Relaxed surfaces of Pt2Si (P-62m)

Miller indices refer to the conventional cell with roughly a = 6.5 Å, c = 3.6 Å. A slab's termination, or an adsorbate's site, needn't be the most stable one. Unless it was free, the lattice is the bulk crystal's, which may come from another functional.

A (11-21) slab (18 Pt and 9 Si atoms), relaxed in RPBE with the first 9 atoms held:
27
Lattice="7.5052 0 0 -1.081 7.4269 0 0 0 20.3209" pbc="T T F"
Si 5.534 0.613 9.55
Si -0.19 5.564 9.55
Pt 5.745 3.333 9.84
Pt 2.471 6.165 9.84
Pt 0.69 0.797 10.191
Pt 3.464 1.603 10.226
Pt 1.087 3.658 10.226
Pt 5.245 6.063 10.64
Si 3.562 4.118 10.771
Si 5.693 3.667 7.425
Pt 5.244 6.063 7.407
Si 2.808 6.162 7.425
Pt 3.977 1.121 7.476
Pt 0.536 4.097 7.476
Pt 6.78 1.5 7.738
Pt 0.508 6.925 7.738
Pt 3.401 3.932 8.139
Si 1.72 1.988 8.173
Pt 5.59 1.124 12.09
Pt 0.307 5.693 12.09
Si 3.061 0.565 12.399
Si 0.118 3.111 12.399
Pt 2.641 3.054 12.676
Pt 5.416 3.991 12.719
Pt 3.169 5.934 12.719
Pt 0.768 0.888 13.03
Si 5.592 6.465 13.021

A (11-21) slab (18 Pt and 9 Si atoms), relaxed in RPBE with the first 13 atoms held:
27
Lattice="7.5052 0 0 -1.081 7.4269 0 0 0 20.3209" pbc="T T F"
Pt 3.977 1.121 6.226
Si 5.693 3.667 6.175
Pt 0.536 4.097 6.226
Pt 5.244 6.063 6.157
Si 2.808 6.162 6.175
Pt 6.78 1.5 6.488
Pt 0.508 6.925 6.488
Si 1.72 1.988 6.923
Pt 3.401 3.932 6.889
Si 5.534 0.613 8.3
Si -0.19 5.564 8.3
Pt 5.745 3.333 8.59
Pt 2.471 6.165 8.59
Pt 0.675 0.781 8.893
Pt 3.41 1.595 9.027
Pt 1.087 3.604 9.027
Pt 5.24 6.058 9.271
Si 3.586 4.146 9.571
Pt 5.58 1.107 10.81
Pt 0.292 5.681 10.81
Si 3.052 0.554 11.181
Si 0.109 3.1 11.181
Pt 2.636 3.047 11.462
Pt 5.403 3.988 11.473
Pt 3.168 5.921 11.473
Si 5.578 6.449 11.695
Pt 0.752 0.87 11.761

A (11-21) slab (18 Pt and 9 Si atoms), relaxed in RPBE with the first 14 atoms held:
27
Lattice="7.5052 0 0 -1.081 7.4269 0 0 0 20.3209" pbc="T T F"
Pt 0.768 0.888 6.04
Si 5.592 6.465 6.05
Pt 2.641 3.054 6.395
Pt 5.416 3.991 6.351
Pt 3.169 5.934 6.351
Si 3.061 0.565 6.672
Si 0.118 3.111 6.672
Pt 5.59 1.124 6.98
Pt 0.307 5.693 6.98
Si 3.562 4.118 8.3
Pt 5.245 6.063 8.431
Pt 3.464 1.603 8.845
Pt 1.087 3.658 8.845
Pt 0.69 0.797 8.879
Pt 5.763 3.276 9.122
Pt 2.412 6.174 9.122
Si 5.623 0.675 9.551
Si -0.142 5.661 9.551
Si 1.772 2.049 10.893
Pt 3.438 3.975 10.899
Pt 6.865 1.567 11.374
Pt 0.562 7.019 11.374
Pt 4.071 1.158 11.574
Si 5.735 3.705 11.553
Pt 0.56 4.196 11.574
Pt 5.289 6.115 11.577
Si 2.84 6.209 11.553

A (11-21) slab with C added as an adsorbate (1 C, 18 Pt and 9 Si atoms), relaxed in RPBE with the first 13 atoms held:
28
Lattice="7.5052 0 0 -1.081 7.4269 0 0 0 20.3209" pbc="T T F"
Pt 3.977 1.121 6.226
Si 5.693 3.667 6.175
Pt 0.536 4.097 6.226
Pt 5.244 6.063 6.157
Si 2.808 6.162 6.175
Pt 6.78 1.5 6.488
Pt 0.508 6.925 6.488
Si 1.72 1.988 6.923
Pt 3.401 3.932 6.889
Si 5.534 0.613 8.3
Si -0.19 5.564 8.3
Pt 5.745 3.333 8.59
Pt 2.471 6.165 8.59
Pt 0.719 0.756 8.914
Pt 1.093 3.628 9.033
Pt 3.475 1.573 9.125
Pt 5.23 6.037 9.269
Si 3.569 4.135 9.545
Pt 5.887 1.088 10.829
Si 0.031 2.927 11.149
Si 3.591 1.136 11.498
Pt 2.497 3.216 11.525
Pt 5.31 3.929 11.489
Pt 3.269 5.994 11.64
Pt 1.016 0.653 11.737
Si 5.698 6.31 11.672
Pt 0.342 5.309 11.921
C 1.554 6.896 12.063

A (11-21) slab (18 Pt and 9 Si atoms), relaxed in RPBE with the first 13 atoms held:
27
Lattice="7.5052 0 0 -1.081 7.4269 0 0 0 20.3209" pbc="T T F"
Pt 3.977 1.121 6.226
Si 5.693 3.667 6.175
Pt 0.536 4.097 6.226
Pt 5.244 6.063 6.157
Si 2.808 6.162 6.175
Pt 6.78 1.5 6.488
Pt 0.508 6.925 6.488
Si 1.72 1.988 6.923
Pt 3.401 3.932 6.889
Si 5.534 0.613 8.3
Si -0.19 5.564 8.3
Pt 5.745 3.333 8.59
Pt 2.471 6.165 8.59
Pt 0.691 0.804 8.896
Pt 1.083 3.652 9.039
Pt 3.471 1.556 9.103
Pt 5.252 6.036 9.256
Si 3.58 4.156 9.555
Pt 5.775 0.993 10.837
Si 0.047 2.808 11.111
Si 3.32 0.603 11.323
Pt 2.634 3.034 11.446
Pt 5.368 3.869 11.468
Pt 3.242 5.878 11.518
Pt 0.563 5.139 11.581
Si 5.852 6.224 11.624
Pt 0.977 0.643 11.711

A (11-21) slab with O added as an adsorbate (1 O, 18 Pt and 9 Si atoms), relaxed in RPBE with the first 13 atoms held:
28
Lattice="7.5052 0 0 -1.081 7.4269 0 0 0 20.3209" pbc="T T F"
Pt 3.977 1.121 6.226
Si 5.693 3.667 6.175
Pt 0.536 4.097 6.226
Pt 5.244 6.063 6.157
Si 2.808 6.162 6.175
Pt 6.78 1.5 6.488
Pt 0.508 6.925 6.488
Si 1.72 1.988 6.923
Pt 3.401 3.932 6.889
Si 5.534 0.613 8.3
Si -0.19 5.564 8.3
Pt 5.745 3.333 8.59
Pt 2.471 6.165 8.59
Pt 0.665 0.826 8.899
Pt 3.41 1.59 9.005
Pt 1.071 3.639 9.048
Pt 5.249 6.067 9.406
Si 3.611 4.172 9.496
Pt 5.563 1.138 10.827
Pt 0.325 5.845 10.785
Si 3.057 0.547 11.16
Si 0.292 3.35 11.313
Pt 2.754 3.052 11.399
Pt 5.515 3.837 11.492
Pt 3.056 5.92 11.496
Pt 0.805 1.063 11.778
Si 5.711 6.677 11.76
O 4.95 5.681 12.827

A (11-21) slab with O added as an adsorbate (1 O, 18 Pt and 9 Si atoms), relaxed in RPBE with the first 14 atoms held:
28
Lattice="7.5052 0 0 -1.081 7.4269 0 0 0 20.3209" pbc="T T F"
Pt 0.768 0.888 6.04
Si 5.592 6.465 6.05
Pt 2.641 3.054 6.395
Pt 5.416 3.991 6.351
Pt 3.169 5.934 6.351
Si 3.061 0.565 6.672
Si 0.118 3.111 6.672
Pt 5.59 1.124 6.98
Pt 0.307 5.693 6.98
Si 3.562 4.118 8.3
Pt 5.245 6.063 8.431
Pt 3.464 1.603 8.845
Pt 1.087 3.658 8.845
Pt 0.69 0.797 8.879
Pt 5.823 3.255 9.125
Pt 2.464 6.083 9.332
Si -0.051 5.742 9.393
Si 5.688 0.72 9.487
Si 1.861 1.869 10.824
Pt 3.652 3.723 10.944
Pt 4.155 0.778 11.419
Pt 6.837 1.521 11.426
Pt 0.406 6.973 11.358
Si 6.075 3.828 11.496
Pt 5.27 6.07 11.566
Si 2.896 5.859 11.786
Pt 0.932 3.723 11.925
O 1.633 5.601 12.843
